Relaxed point defects in ZnAsSr2CaGaO4 (P21/m)

Each is one defect in a periodic cell, named by the atoms that it adds and removes. Nearby atoms may have rearranged, and its site needn't be the most stable one. Unless it was free, the lattice is the bulk crystal's, which may come from another functional.

One interstitial As atom (As11Ca10Ga10O40Sr20Zn10, charge +1), loosely relaxed in r2SCAN:
101
Lattice="-3.8828 -7.7311 -0.0139 7.7657 -3.8655 0.0278 -0.0341 -3.8655 20.9814" pbc="T T T"
Zn 2.898 -10.636 0.023
Zn 0.966 -8.697 0.006
Zn 4.858 -8.702 0.018
Zn 2.899 -6.771 0.018
Zn 0.975 -4.827 0.005
Zn 4.857 -4.835 0.02
Zn -0.977 -2.905 0.008
Zn 2.9 -2.908 0.015
Zn 0.975 -0.972 0.007
As -2.935 -6.762 1.575
As 0.932 -6.756 1.582
As 4.826 -6.765 1.604
As 0.945 -2.898 1.596
As 4.819 -2.894 1.603
Sr -1.03 -8.67 3.249
Sr 2.837 -8.67 3.222
Sr 2.858 -4.829 3.239
Sr 6.733 -4.826 3.238
Sr -1.026 -4.833 3.266
O 2.8 -10.61 4.805
O -2.993 -8.677 4.859
O 4.761 -8.685 4.852
O 0.884 -8.648 4.903
O 6.73 -6.76 4.909
O 2.836 -6.749 4.913
O 0.912 -4.826 4.889
O 4.783 -4.828 4.902
O 2.848 -2.881 4.876
O -1.066 -6.747 4.986
Ga 0.899 -10.597 5.212
Ga 4.729 -10.604 5.225
Ga 4.79 -6.774 5.228
Ga 0.894 -2.892 5.216
Ga 0.882 -6.733 5.28
Sr -1.105 -8.689 6.843
Sr 2.807 -8.628 6.794
Sr 2.87 -4.805 6.771
Sr 6.676 -4.849 6.811
Sr -1.062 -4.864 6.968
O 0.875 -10.584 7.102
O 4.55 -10.583 7.087
O 4.781 -6.757 7.115
O 0.93 -2.871 7.094
O 0.954 -6.722 7.187
Ca 3.943 -10.543 9.209
O 2.523 -12.357 9.336
Ca 1.039 -3.097 9.341
Ca 0.701 -10.855 9.358
O -1.13 -9.196 9.426
O 2.957 -8.491 9.406
Ca 5.027 -6.756 9.383
O 2.892 -4.733 9.391
O -0.897 -4.28 9.385
Ca 1.518 -6.613 9.452
As -1.281 -7.363 9.839
O -2.672 -7.359 11.134
Ca 3.029 -12.731 11.603
Ca -0.853 -4.479 11.623
O 0.889 -10.511 11.675
Ca 2.534 -8.692 11.672
O 1.678 -6.653 11.745
O 5.164 -6.587 11.715
Ca 3.262 -5.069 11.73
O 0.817 -2.864 11.708
Ca -1.121 -9.303 11.788
O 2.992 -12.506 13.891
O 3.02 -8.806 13.875
O -0.96 -8.728 13.914
O -0.954 -4.902 13.871
O 3.008 -4.761 13.931
Sr 1.021 -6.735 14.125
Sr -2.896 -10.675 14.242
Sr 1.042 -10.677 14.213
Sr 4.93 -10.688 14.195
Sr 4.911 -6.806 14.206
Ga 2.952 -12.571 15.787
Ga -0.926 -8.724 15.796
Ga 2.956 -8.729 15.77
Ga -0.949 -4.876 15.776
Ga 2.963 -4.837 15.807
O 1.019 -12.585 16.134
O -2.885 -8.72 16.11
O 1.017 -8.716 16.082
O 4.888 -8.727 16.131
O -0.955 -6.796 16.131
O 2.949 -6.785 16.083
O 6.825 -6.793 16.105
O 0.999 -4.855 16.093
O -0.944 -10.645 16.177
O 2.953 -10.647 16.159
Sr 4.865 -10.651 17.808
Sr -2.905 -10.646 17.779
Sr 0.996 -10.641 17.789
Sr 0.992 -6.787 17.753
Sr 4.869 -6.789 17.782
As -0.986 -12.578 19.386
As 2.894 -12.578 19.418
As -0.981 -8.703 19.395
As 2.899 -8.708 19.412
As 6.782 -8.708 19.427
Zn -1.022 -10.639 20.971

One interstitial As atom (As11Ca10Ga10O40Sr20Zn10, charge +3), loosely relaxed in r2SCAN:
101
Lattice="-3.8828 -7.7311 -0.0139 7.7657 -3.8655 0.0278 -0.0341 -3.8655 20.9814" pbc="T T T"
As -0.997 -4.826 1.007
As -2.85 -6.838 1.463
As 0.987 -6.761 1.489
As 4.829 -6.773 1.49
As 0.9 -2.818 1.479
As 4.848 -2.905 1.608
Sr -0.962 -8.685 3.351
Sr 2.933 -8.721 3.366
Sr 6.765 -4.851 3.38
Sr 2.871 -4.815 3.367
Sr -0.977 -4.838 3.726
O -2.927 -8.701 4.842
O 2.895 -10.655 4.898
O 0.982 -8.705 4.871
O 2.895 -6.77 4.869
O 4.813 -4.833 4.885
O 2.894 -2.88 4.9
O 4.804 -8.711 5.031
O -0.98 -6.813 5.022
O 6.767 -6.726 5.049
O 0.997 -4.827 5.018
Ga 0.952 -10.635 5.291
Ga 0.992 -6.802 5.347
Ga 4.808 -10.676 5.364
Ga 4.797 -6.738 5.363
Ga 0.981 -2.861 5.35
Sr -0.961 -8.695 6.984
Sr 2.907 -8.722 6.991
Sr -0.976 -4.834 7.041
Sr 2.894 -4.814 6.991
Sr 6.762 -4.837 7.009
O 0.93 -10.632 7.147
O 4.774 -10.682 7.206
O 0.975 -6.804 7.191
O 4.757 -6.728 7.205
O 0.959 -2.858 7.193
O 2.64 -12.558 9.381
Ca 1.12 -10.633 9.426
O -1.215 -8.693 9.371
O 2.657 -8.723 9.383
Ca 1.151 -6.799 9.443
O -1.293 -4.828 9.369
O 2.647 -4.831 9.38
Ca 1.15 -2.871 9.441
Ca 4.976 -10.634 9.454
Ca 4.982 -6.745 9.457
Ca 2.724 -12.565 11.631
Ca -1.147 -8.686 11.619
Ca 2.725 -8.725 11.634
Ca -1.175 -4.831 11.611
Ca 2.723 -4.819 11.63
O 1.198 -10.639 11.667
O 5.072 -10.625 11.689
O 1.229 -6.774 11.674
O 5.091 -6.76 11.694
O 1.213 -2.876 11.672
O -0.948 -4.855 13.85
O 2.942 -12.549 13.869
O -0.954 -8.694 13.856
O 2.907 -8.712 13.871
O 2.915 -4.809 13.868
Sr -2.938 -10.63 14.051
Sr 0.95 -10.633 14.066
Sr 4.831 -10.629 14.086
Sr 0.958 -6.764 14.064
Sr 4.83 -6.763 14.083
Ga 2.901 -12.557 15.717
Ga -0.984 -8.697 15.699
Ga 2.894 -8.702 15.72
Ga -0.981 -4.841 15.7
Ga 2.894 -4.825 15.716
O 0.954 -12.553 16.066
O 4.847 -12.56 16.131
O -0.991 -10.621 16.126
O 2.894 -10.63 16.122
O 0.95 -8.7 16.119
O 4.842 -8.709 16.079
O -0.986 -6.774 16.13
O 2.886 -6.766 16.083
O 6.784 -6.764 16.095
O 0.957 -4.832 16.093
Sr -2.94 -10.635 17.606
Sr 0.954 -10.632 17.626
Sr 4.825 -10.627 17.643
Sr 0.955 -6.759 17.622
Sr 4.831 -6.766 17.587
As -0.961 -12.674 19.235
As 2.78 -12.591 19.261
As 2.973 -8.671 19.269
As 6.736 -8.584 19.26
As -0.996 -8.699 19.482
Zn 0.943 -4.831 20.736
Zn 4.528 -12.599 20.812
Zn -0.946 -10.949 20.814
Zn 2.876 -10.631 20.8
Zn 1.23 -8.663 20.844
Zn -1.047 -6.448 20.805
Zn 0.971 -12.633 20.932
Zn 4.788 -8.627 20.932
Zn 2.841 -14.531 20.964
Zn 2.92 -6.729 20.962

One interstitial As atom (As11Ca10Ga10O40Sr20Zn10, charge -1), loosely relaxed in r2SCAN:
101
Lattice="-3.8828 -7.7311 -0.0139 7.7657 -3.8655 0.0278 -0.0341 -3.8655 20.9814" pbc="T T T"
As -2.906 -6.767 1.542
As 0.978 -6.771 1.56
As 4.858 -6.785 1.573
As 0.974 -2.911 1.551
As 4.87 -2.895 1.579
Sr -0.957 -8.729 3.211
Sr -0.989 -4.843 3.243
Sr 2.925 -4.842 3.21
Sr 6.812 -4.838 3.23
Sr 2.935 -8.701 3.279
O -2.906 -8.744 4.768
O 0.983 -8.712 4.849
O -0.964 -6.794 4.782
O 0.98 -4.841 4.754
O 4.863 -4.823 4.768
O -0.983 -2.905 4.796
O 2.947 -10.643 4.891
O 2.929 -6.766 4.882
O 2.92 -2.918 4.868
O 4.85 -8.713 4.977
Ga 0.989 -10.662 5.193
Ga -2.877 -6.811 5.215
Ga 0.947 -6.74 5.196
Ga 0.941 -2.941 5.198
Ga 4.876 -6.749 5.251
Sr -0.959 -8.769 6.803
Sr 2.924 -4.811 6.799
Sr 2.823 -8.689 6.857
Sr 6.845 -4.85 6.858
Sr -1.088 -4.856 7.037
O 0.98 -10.679 7.07
O -2.774 -7 7.065
O 0.966 -6.711 7.056
O 4.934 -6.566 7.105
O 0.935 -2.963 7.061
Ca 0.632 -10.483 9.334
O -1.196 -9.092 9.272
O 1.927 -8.598 9.297
Ca -2.791 -7.433 9.348
Ca 1.207 -6.442 9.331
O 3.012 -4.813 9.296
O 3.136 -12.759 9.359
Ca 4.96 -6.21 9.449
O -0.506 -4.899 9.378
Ca 0.897 -3.002 9.418
As 3.829 -8.788 9.619
Ca -0.932 -5.301 11.535
Ca 2.753 -12.237 11.609
Ca -1.12 -8.992 11.636
O -2.427 -7.144 11.646
O 0.906 -10.484 11.681
Ca 2.187 -8.57 11.711
O 1.056 -6.581 11.698
O 4.938 -5.937 11.705
Ca 2.905 -4.771 11.663
O 1.306 -3.022 11.694
O -1.02 -4.835 13.812
O 2.969 -12.48 13.872
O -0.936 -8.763 13.91
O 2.871 -8.655 13.862
O 2.88 -4.814 13.938
Sr 4.849 -6.694 13.966
Sr -2.951 -10.659 14.054
Sr 4.878 -10.668 14.061
Sr 0.91 -10.642 14.185
Sr 0.947 -6.716 14.19
Ga 2.912 -12.544 15.74
Ga 2.908 -8.686 15.735
Ga 6.739 -8.677 15.726
Ga -0.99 -8.71 15.77
Ga 2.888 -4.83 15.794
O 0.968 -12.552 16.082
O 4.84 -12.562 16.132
O 2.892 -10.612 16.123
O 0.958 -8.692 16.125
O 4.829 -8.69 16.109
O -0.997 -6.758 16.075
O 2.877 -6.753 16.146
O 6.771 -6.751 16.084
O 0.917 -4.83 16.092
O -0.988 -10.641 16.174
Sr -2.955 -10.637 17.704
Sr 0.963 -10.626 17.744
Sr 4.831 -10.622 17.723
Sr 0.933 -6.759 17.734
Sr 4.836 -6.754 17.704
As -0.993 -12.564 19.367
As 2.886 -12.566 19.376
As -0.999 -8.699 19.36
As 2.9 -8.693 19.388
As 6.761 -8.695 19.403
Zn 2.888 -14.493 20.972
Zn 0.947 -12.563 20.957
Zn 4.823 -12.571 20.963
Zn -0.994 -10.63 20.956
Zn 2.886 -10.636 20.969
Zn 0.945 -8.701 20.951
Zn 4.826 -8.701 20.989
Zn -0.998 -6.771 20.952
Zn 2.892 -6.764 20.973
Zn 0.941 -4.838 20.952

One interstitial Sr atom (As10Ca10Ga10O40Sr21Zn10, charge +2), relaxed in r2SCAN:
101
Lattice="-3.8828 -7.7311 -0.0139 7.7657 -3.8655 0.0278 -0.0341 -3.8655 20.9814" pbc="T T T"
As -2.929 -6.756 1.547
As 0.947 -6.756 1.534
As 4.829 -6.761 1.565
As 0.955 -2.896 1.553
As 4.822 -2.893 1.559
Sr -0.989 -8.687 3.154
Sr 2.867 -8.677 3.164
Sr -0.977 -4.832 3.168
Sr 2.876 -4.829 3.19
Sr 6.769 -4.83 3.164
O 2.87 -10.619 4.822
O -2.944 -8.704 4.832
O 4.824 -8.69 4.812
O -0.991 -2.893 4.847
O 0.933 -8.667 4.879
O -0.987 -6.759 4.881
O 2.87 -6.759 4.886
O 0.943 -4.838 4.894
O 4.823 -4.818 4.85
O 2.872 -2.887 4.864
Ga 4.823 -10.622 5.14
Ga 0.927 -10.603 5.167
Ga 4.816 -6.758 5.156
Ga 0.939 -2.923 5.202
Ga 0.949 -6.747 5.26
Sr -1.071 -8.681 6.671
Sr 2.945 -8.748 6.719
Sr 6.747 -4.81 6.676
Sr -1.069 -4.803 6.76
Sr 2.951 -4.827 6.805
O 4.782 -10.621 7.03
O 4.817 -6.769 7.045
O 0.926 -10.586 7.067
O 0.94 -2.921 7.13
O 0.948 -6.739 7.212
O 2.825 -12.621 9.25
Ca -3.014 -9.864 9.227
Ca 0.896 -7.898 9.168
Ca 1.225 -11.025 9.275
Ca 4.834 -10.371 9.275
O 2.769 -9.111 9.305
O -1.279 -8.472 9.299
Ca 4.97 -6.65 9.283
O -1.428 -4.738 9.311
O 3.316 -4.864 9.375
Sr 0.939 -5.037 9.837
O 0.804 -6.972 11.276
O 0.596 -3.076 11.337
O 1.264 -10.892 11.625
O 4.785 -10.532 11.638
Ca 2.81 -9.116 11.622
Ca -1.154 -8.164 11.595
Ca 2.918 -12.645 11.661
Ca 6.324 -8.394 11.684
O 4.996 -6.559 11.67
Ca 3.532 -4.808 11.676
O -1.03 -8.672 13.781
O 2.866 -8.694 13.834
O -1.022 -4.823 13.822
O 2.893 -4.835 13.819
O 2.949 -12.596 13.884
Sr -2.94 -10.667 14.029
Sr 0.969 -6.742 14.048
Sr 0.967 -10.622 14.183
Sr 4.79 -10.62 14.219
Sr 4.824 -6.752 14.239
Ga -1.013 -8.688 15.689
Ga 2.866 -8.684 15.737
Ga 6.765 -8.699 15.743
Ga 2.874 -4.822 15.726
Ga 2.9 -12.579 15.767
O 0.938 -12.563 16.049
O -1 -10.624 16.021
O 0.924 -8.687 16.025
O -1.01 -6.756 16.042
O 0.94 -4.828 16.01
O 4.832 -12.558 16.096
O 2.87 -10.626 16.081
O 4.808 -8.691 16.07
O 2.875 -6.755 16.062
O 6.759 -6.777 16.114
Sr -2.941 -10.632 17.696
Sr 0.923 -10.625 17.725
Sr 0.923 -6.758 17.698
Sr 4.817 -10.622 17.754
Sr 4.81 -6.764 17.76
As -1.023 -12.56 19.349
As 2.873 -12.563 19.367
As -1.016 -8.688 19.357
As 2.862 -8.692 19.359
As 6.756 -8.689 19.393
Zn 0.917 -12.558 20.929
Zn -1.023 -10.627 20.931
Zn 2.863 -10.626 20.944
Zn 0.919 -8.686 20.935
Zn -1.016 -6.755 20.944
Zn 2.855 -6.764 20.945
Zn 0.922 -4.823 20.95
Zn 2.862 -14.486 20.965
Zn 4.808 -12.561 20.956
Zn 4.798 -8.699 20.954

One interstitial Ca atom (As10Ca11Ga10O40Sr20Zn10, charge +2), loosely relaxed in r2SCAN:
101
Lattice="-3.8828 -7.7311 -0.0139 7.7657 -3.8655 0.0278 -0.0341 -3.8655 20.9814" pbc="T T T"
As -2.907 -6.763 1.557
As 0.986 -6.771 1.578
As 4.862 -6.773 1.597
As 0.987 -2.9 1.59
As 4.868 -2.896 1.592
Sr -0.956 -8.688 3.191
Sr 2.924 -8.701 3.241
Sr -0.971 -4.852 3.182
Sr 2.918 -4.847 3.202
Sr 6.819 -4.82 3.221
O -0.956 -2.897 4.827
O -2.892 -8.686 4.88
O 0.978 -8.708 4.917
O 4.861 -8.705 4.927
O -0.983 -6.768 4.905
O 0.976 -4.851 4.864
O 4.861 -4.833 4.857
O 2.942 -2.913 4.881
O 2.945 -10.634 4.952
O 2.889 -6.77 4.968
Ga 0.986 -2.898 5.141
Ga 1.017 -10.649 5.224
Ga 4.857 -6.756 5.198
Ga -2.891 -6.771 5.29
Ga 0.938 -6.774 5.264
Sr -0.955 -8.83 6.715
Sr -0.906 -4.708 6.697
Sr 2.954 -8.681 6.803
Sr 6.786 -4.884 6.832
Sr 2.93 -4.814 6.754
O 0.987 -2.909 7.034
O 0.985 -10.674 7.147
O 4.889 -6.736 7.08
O 0.803 -6.768 7.188
O 4.849 -10.633 7.284
Ca -1.473 -6.772 9.039
O -1.011 -8.979 9.321
O 3.087 -8.379 9.329
Ca 5.036 -6.901 9.323
Ca 1.589 -6.642 9.311
O -0.832 -4.626 9.272
Ca 0.799 -2.865 9.296
Ca 0.433 -10.727 9.351
O 6.786 -5.107 9.36
O 2.884 -4.771 9.371
Ca 3.457 -10.641 9.733
O 5.25 -10.604 11.152
O 1.726 -10.628 11.295
Ca 2.621 -12.898 11.646
Ca -1.397 -8.696 11.576
O 1.187 -6.635 11.576
Ca -1.086 -4.833 11.59
O 1.01 -2.865 11.642
Ca 2.833 -8.368 11.663
O 5.004 -6.955 11.665
Ca 2.477 -4.759 11.659
O 2.905 -12.569 13.846
O -0.982 -8.684 13.795
O -0.991 -4.874 13.844
O 2.953 -4.781 13.829
O 2.922 -8.689 13.858
Sr 1.038 -10.622 14.063
Sr 0.915 -6.759 14.148
Sr -2.949 -10.619 14.177
Sr 4.821 -10.614 14.179
Sr 4.827 -6.786 14.198
Ga 2.89 -12.564 15.746
Ga -0.983 -8.705 15.705
Ga -0.987 -4.841 15.74
Ga 2.911 -4.814 15.724
Ga 2.89 -8.683 15.755
O 0.954 -8.692 16.032
O 0.961 -4.832 16.046
O 0.96 -12.556 16.064
O 4.833 -12.557 16.057
O -0.992 -10.619 16.067
O 2.899 -10.624 16.055
O 4.834 -8.705 16.083
O -0.995 -6.775 16.07
O 2.897 -6.751 16.076
O 6.774 -6.771 16.102
Sr -2.932 -10.631 17.727
Sr 0.949 -10.624 17.714
Sr 0.954 -6.758 17.732
Sr 4.834 -10.636 17.755
Sr 4.831 -6.764 17.76
As -0.992 -12.562 19.382
As 2.888 -12.563 19.383
As -0.985 -8.693 19.384
As 2.892 -8.7 19.396
As 6.774 -8.705 19.411
Zn 2.888 -14.494 20.972
Zn 0.947 -12.563 20.964
Zn 4.827 -12.568 20.973
Zn -0.989 -10.627 20.966
Zn 2.895 -10.639 20.977
Zn 0.952 -8.699 20.974
Zn 4.83 -8.701 20.989
Zn -0.987 -6.765 20.975
Zn 2.891 -6.767 20.98
Zn 0.947 -4.835 20.972

One interstitial Zn atom (As10Ca10Ga10O40Sr20Zn11, charge +2), loosely relaxed in r2SCAN:
101
Lattice="-3.8828 -7.7311 -0.0139 7.7657 -3.8655 0.0278 -0.0341 -3.8655 20.9814" pbc="T T T"
Zn 0.962 -8.697 0.006
Zn 2.909 -6.766 0.017
As -2.909 -6.771 1.565
As 0.961 -6.762 1.59
As 4.864 -6.77 1.6
As 0.965 -2.9 1.583
As 4.855 -2.904 1.599
Sr -0.979 -8.703 3.218
Sr 2.932 -8.705 3.195
Sr -0.967 -4.839 3.223
Sr 2.922 -4.833 3.193
Sr 6.801 -4.833 3.242
O 0.983 -8.694 4.824
O 2.918 -10.628 4.915
O -2.918 -8.706 4.907
O 4.867 -8.715 4.922
O -0.973 -6.777 4.927
O 2.949 -6.77 4.865
O 0.977 -4.838 4.872
O 4.866 -4.829 4.903
O -0.96 -2.912 4.908
O 2.9 -2.902 4.889
Ga 0.96 -10.612 5.185
Ga -2.909 -6.783 5.219
Ga 0.988 -6.771 5.155
Ga 4.879 -6.779 5.231
Ga 0.97 -2.906 5.248
Sr 2.932 -8.704 6.73
Sr 2.936 -4.828 6.702
Sr -0.983 -4.909 6.844
Sr 6.785 -4.826 6.803
Sr -0.954 -8.659 6.874
O 1.035 -6.787 7.037
O 0.916 -10.578 7.073
O 4.87 -6.758 7.145
O 4.838 -10.638 7.165
O 0.971 -2.942 7.159
Ca 1.411 -6.929 9.182
Ca 0.946 -10.461 9.311
Ca 4.835 -6.268 9.34
O 2.889 -4.953 9.326
Ca 1.059 -3.496 9.322
O 2.602 -12.253 9.352
Ca 4.333 -10.615 9.351
O 2.805 -8.844 9.386
O -0.518 -8.49 9.507
O -0.634 -5.08 9.523
Zn -0.797 -6.772 10.571
O 5.24 -10.893 11.481
O 1.059 -6.767 11.561
O 5.056 -6.478 11.617
O 1.098 -3.145 11.598
Ca 2.558 -12.348 11.667
O 0.935 -10.567 11.681
Ca -1.201 -9.207 11.67
Ca 2.381 -8.679 11.668
Ca 2.765 -4.963 11.692
Ca -1.013 -4.228 11.69
O 2.887 -8.692 13.838
O -1.017 -4.778 13.842
O 2.919 -12.526 13.871
O -1.024 -8.768 13.864
O 2.868 -4.856 13.909
Sr 4.881 -10.641 14.078
Sr -2.946 -10.642 14.245
Sr 0.872 -6.746 14.176
Sr 4.786 -6.734 14.217
Sr 0.903 -10.64 14.254
Ga 2.878 -8.7 15.743
Ga 2.888 -12.543 15.771
Ga -1.018 -8.704 15.766
Ga 6.731 -8.685 15.781
Ga 2.862 -4.845 15.807
O -1.022 -6.761 16.036
O 0.934 -12.565 16.083
O 4.818 -12.564 16.114
O -1.022 -10.644 16.124
O 2.867 -10.618 16.106
O 0.923 -8.697 16.068
O 4.81 -8.685 16.086
O 2.862 -6.773 16.113
O 6.755 -6.751 16.116
O 0.909 -4.833 16.086
Sr -2.964 -10.63 17.774
Sr 0.93 -10.629 17.778
Sr 4.807 -10.623 17.755
Sr 0.921 -6.772 17.755
Sr 4.813 -6.763 17.783
As -1.01 -12.568 19.389
As 2.87 -12.558 19.409
As -1.015 -8.694 19.384
As 2.872 -8.703 19.406
As 6.752 -8.701 19.412
Zn 2.878 -14.498 20.985
Zn 4.813 -12.563 20.99
Zn -1.005 -10.63 20.97
Zn 0.928 -8.695 20.977
Zn 4.812 -8.705 20.991
Zn -1.003 -6.764 20.973
Zn 2.878 -6.772 20.988
Zn 0.929 -4.839 20.976

One interstitial Ga atom (As10Ca10Ga11O40Sr20Zn10, charge +3), relaxed in r2SCAN:
101
Lattice="-3.8828 -7.7311 -0.0139 7.7657 -3.8655 0.0278 -0.0341 -3.8655 20.9814" pbc="T T T"
Zn 0.945 -8.734 0.007
Ga -0.991 -4.82 0.985
As 4.88 -6.847 1.515
As -2.815 -6.691 1.5
As 0.941 -6.691 1.508
As 0.857 -2.977 1.514
As 4.845 -2.905 1.633
Sr -0.964 -8.684 3.35
Sr 2.92 -8.708 3.368
Sr 6.768 -4.853 3.379
Sr 2.887 -4.83 3.369
Sr -0.978 -4.839 3.74
O -2.927 -8.702 4.832
O 2.894 -10.654 4.892
O 0.976 -8.703 4.874
O 2.896 -6.77 4.883
O 4.821 -4.836 4.889
O 2.897 -2.882 4.893
O 4.8 -8.709 5.036
O -0.982 -6.815 5.024
O 1.003 -4.83 5.022
O 6.771 -6.725 5.051
Ga 0.953 -10.634 5.29
Ga 0.985 -2.864 5.348
Ga 4.805 -10.675 5.362
Ga 0.991 -6.801 5.351
Ga 4.8 -6.74 5.366
Sr -0.961 -8.695 6.984
Sr 2.907 -8.721 6.993
Sr -0.975 -4.834 7.046
Sr 2.897 -4.817 6.993
Sr 6.764 -4.838 7.01
O 0.93 -10.632 7.146
O 4.773 -10.685 7.204
O 0.969 -6.804 7.194
O 4.764 -6.729 7.207
O 0.963 -2.855 7.191
O 2.639 -12.556 9.38
Ca 1.121 -10.631 9.426
O -1.21 -8.694 9.37
O 2.658 -8.723 9.381
Ca 1.15 -6.8 9.443
O -1.295 -4.831 9.37
O 2.645 -4.831 9.378
Ca 1.151 -2.869 9.441
Ca 4.976 -10.642 9.453
Ca 4.979 -6.744 9.458
Ca 2.723 -12.563 11.629
Ca -1.143 -8.685 11.62
Ca 2.727 -8.721 11.633
Ca -1.176 -4.832 11.611
Ca 2.723 -4.826 11.628
O 1.2 -10.634 11.665
O 5.073 -10.626 11.686
O 1.223 -6.777 11.673
O 5.089 -6.76 11.691
O 1.221 -2.879 11.67
O -0.951 -4.845 13.847
O 2.932 -12.552 13.866
O -0.954 -8.693 13.857
O 2.918 -8.708 13.868
O 2.92 -4.818 13.864
Sr -2.936 -10.627 14.047
Sr 0.949 -10.63 14.064
Sr 4.832 -10.631 14.083
Sr 0.955 -6.766 14.063
Sr 4.831 -6.762 14.081
Ga 2.898 -12.558 15.714
Ga -0.984 -8.696 15.702
Ga 2.898 -8.699 15.716
Ga -0.982 -4.836 15.696
Ga 2.896 -4.827 15.711
O 0.954 -12.556 16.073
O 4.842 -12.559 16.114
O -0.991 -10.626 16.111
O 2.895 -10.629 16.116
O 0.956 -8.699 16.102
O 4.843 -8.703 16.087
O -0.985 -6.766 16.115
O 2.891 -6.764 16.09
O 6.78 -6.764 16.103
O 0.958 -4.831 16.088
Sr -2.942 -10.633 17.597
Sr 0.951 -10.633 17.617
Sr 4.828 -10.625 17.632
Sr 0.958 -6.759 17.615
Sr 4.831 -6.764 17.606
As -1.002 -12.7 19.315
As 2.741 -12.563 19.295
As -0.998 -8.696 19.316
As 3.014 -8.695 19.303
As 6.771 -8.557 19.336
Zn 4.62 -12.573 20.687
Zn -0.953 -10.822 20.706
Zn 1.131 -8.71 20.702
Zn -1.044 -6.564 20.696
Zn 2.88 -10.632 20.89
Zn 0.937 -4.825 20.882
Zn 2.84 -14.454 20.984
Zn 4.842 -8.663 20.996
Zn 2.902 -6.807 20.989

One interstitial Ga atom (As10Ca10Ga11O40Sr20Zn10, charge +1), relaxed in r2SCAN:
101
Lattice="-3.8828 -7.7311 -0.0139 7.7657 -3.8655 0.0278 -0.0341 -3.8655 20.9814" pbc="T T T"
As -2.929 -6.768 1.528
As 0.951 -2.899 1.547
As 0.953 -6.768 1.562
As 4.844 -6.779 1.575
As 4.845 -2.896 1.567
Sr -1.007 -8.702 3.189
Sr 2.901 -8.718 3.248
Sr -1.009 -4.856 3.21
Sr 2.882 -4.834 3.181
Sr 6.77 -4.835 3.205
O -2.956 -8.715 4.819
O 0.936 -8.713 4.82
O 2.878 -6.769 4.841
O 0.925 -4.845 4.831
O 4.819 -4.828 4.815
O 2.894 -10.649 4.901
O -1.018 -6.786 4.879
O 6.739 -6.779 4.864
O 2.866 -2.905 4.856
O 4.826 -8.727 4.959
Ga 0.946 -10.628 5.174
Ga 0.936 -6.795 5.185
Ga 4.799 -6.78 5.197
Ga 0.919 -2.901 5.176
Ga 4.819 -10.662 5.274
Sr 2.852 -4.825 6.699
Sr -0.979 -8.757 6.782
Sr 6.701 -4.858 6.751
Sr -0.981 -4.843 6.796
Sr 2.889 -8.701 6.99
O 0.908 -10.651 7.057
O 0.919 -6.766 7.06
O 4.786 -6.669 7.078
O 0.884 -2.928 7.066
O 4.812 -10.784 7.181
Ca 4.675 -6.156 9.25
Ca 4.694 -11.512 9.321
Ca 0.896 -10.463 9.323
O -1.267 -9.053 9.323
Ca 1.058 -6.681 9.325
O 2.785 -4.889 9.256
Ca 1.18 -3.218 9.316
O 2.613 -12.429 9.366
O 2.169 -8.63 9.388
O -0.508 -4.9 9.431
Ga 5.387 -8.852 9.796
O 5.32 -10.197 11.215
Ca 2.927 -8.257 11.508
Ca 2.346 -12.547 11.643
O 0.724 -10.82 11.647
Ca -0.954 -9.132 11.593
O 4.634 -6.464 11.595
O 1.243 -6.606 11.702
Ca 2.897 -4.812 11.685
O 1.178 -3.093 11.665
Ca -0.364 -4.984 11.752
O 2.906 -12.506 13.818
O -1.001 -8.672 13.808
O 2.968 -8.688 13.8
O -0.928 -4.832 13.876
O 2.901 -4.811 13.934
Sr 4.906 -10.562 14.032
Sr -2.908 -10.607 14.157
Sr 0.952 -10.611 14.163
Sr 1.03 -6.774 14.203
Sr 4.84 -6.753 14.166
Ga 2.916 -12.528 15.72
Ga -0.988 -8.667 15.71
Ga 2.929 -8.702 15.711
Ga -0.961 -4.819 15.761
Ga 2.909 -4.807 15.798
O 0.973 -8.684 16.021
O 0.974 -12.54 16.078
O 4.84 -12.535 16.054
O -0.983 -10.59 16.094
O 2.907 -10.607 16.074
O 4.862 -8.692 16.06
O -0.968 -6.757 16.077
O 2.919 -6.77 16.093
O 6.79 -6.737 16.082
O 0.969 -4.819 16.131
Sr -2.933 -10.601 17.729
Sr 0.961 -10.603 17.73
Sr 4.839 -10.621 17.724
Sr 0.965 -6.77 17.744
Sr 4.845 -6.754 17.742
As -0.993 -12.555 19.352
As 2.882 -12.548 19.372
As -0.997 -8.689 19.357
As 2.893 -8.698 19.384
As 6.763 -8.691 19.38
Zn -1.008 -10.625 20.946
Zn -1.013 -6.76 20.941
Zn 0.934 -4.831 20.932
Zn 2.87 -14.487 20.95
Zn 0.935 -12.558 20.95
Zn 4.817 -12.565 20.959
Zn 2.871 -10.632 20.978
Zn 0.936 -8.697 20.954
Zn 4.82 -8.702 20.976
Zn 2.874 -6.76 20.962
